Relaxed point defects in Cu2ZnSiTe3S (Cm)

Each is one defect in a periodic cell, named by the atoms that it adds and removes. Nearby atoms may have rearranged, and its site needn't be the most stable one. Unless it was free, the lattice is the bulk crystal's, which may come from another functional.

Al in place of one Si atom (AlCu24S12Si11Te36Zn12, charge -1), relaxed in r2SCAN:
96
Lattice="-12.3105 0 -5.7612 0.1701 -8.2367 11.5222 0.1701 8.2367 11.5222" pbc="T T T"
S -12.271 0.002 -4.483
Zn -10.36 0 -3.125
Te -10.189 -2.116 -1.534
Te -10.192 2.121 -1.538
Cu -8.155 -1.831 -0.006
Cu -8.16 1.827 -0.007
Te -12.072 -0.003 1.19
Te -3.988 -0.001 1.18
S -8.215 -0.002 1.349
Zn -6.165 -0.001 2.641
Al -1.793 0.003 2.627
Zn -10.242 -4.115 2.659
Si -9.975 0.003 2.656
Zn -10.243 4.119 2.66
Te -10.077 -6.232 4.203
Te -6.023 -2.118 4.233
Te -10.107 -1.99 4.22
Te -1.941 -2.024 4.249
Te -10.108 1.997 4.224
Te -6.027 2.123 4.227
Te -10.08 6.242 4.199
Te -1.944 2.024 4.258
Cu -12.114 -6.377 5.742
Cu -12.113 6.383 5.742
Cu -8.057 -5.962 5.757
Cu -8.074 -2.28 5.754
Cu 0.079 -2.298 5.774
Cu -3.984 -1.861 5.77
Cu -3.993 1.857 5.772
Cu -8.071 2.276 5.754
Cu 0.081 2.293 5.776
Cu -8.062 5.959 5.756
Te -11.99 -4.12 6.971
Te -3.843 -4.137 6.977
Te -7.909 -0.002 6.962
Te -11.987 4.121 6.966
Te -3.843 4.135 6.978
S -8.13 -4.119 7.095
S 0.033 -4.132 7.12
S -4.052 -0.002 7.09
S -8.131 4.115 7.094
S 0.034 4.13 7.119
Si -9.883 -4.126 8.422
Zn -6.11 -4.136 8.423
Si -1.73 -4.135 8.432
Zn -10.177 0.001 8.431
Si -5.794 0.001 8.417
Zn -2.035 -0.002 8.422
Si -9.883 4.132 8.42
Zn -6.111 4.131 8.423
Si -1.729 4.139 8.431
Te -5.952 -6.244 9.974
Te -1.865 -6.115 10.012
Te -10.016 -2.125 9.986
Te -1.867 -2.125 9.984
Te -5.939 -1.997 9.975
Te -5.937 1.999 9.981
Te -10.017 2.132 9.981
Te -1.868 2.128 9.978
Te -1.864 6.12 10.014
Te -5.953 6.245 9.968
Cu -3.93 -5.965 11.519
Cu -3.911 -2.285 11.522
Cu -7.977 -1.848 11.516
Cu 0.162 -1.849 11.53
Cu -7.981 1.845 11.515
Cu 0.158 1.848 11.529
Cu -3.905 2.284 11.521
Cu -3.931 5.964 11.515
Te -7.807 -4.13 12.714
Te -11.898 0 12.733
Te -3.736 -0.001 12.715
Te -7.806 4.126 12.714
S -8.023 -0.001 12.848
S -3.959 -4.124 12.861
S 0.112 0 12.862
S -3.958 4.123 12.859
Si -5.706 -4.126 14.184
Zn -1.955 -4.144 14.236
Si -9.778 0.004 14.172
Zn -6.002 -0.001 14.181
Si -1.638 0.001 14.194
Si -5.704 4.131 14.184
Zn -1.95 4.139 14.229
Te -5.847 -2.122 15.742
Te -1.776 -1.99 15.743
Te -1.774 1.993 15.745
Te -5.848 2.127 15.736
Cu 0.248 -2.274 17.29
Cu -3.816 -1.835 17.281
Cu -3.819 1.834 17.279
Cu 0.251 2.272 17.29
Te -7.725 -0.001 18.48
S -3.861 0 18.626
Si -5.625 0.001 19.934
Zn -1.857 0.001 19.979
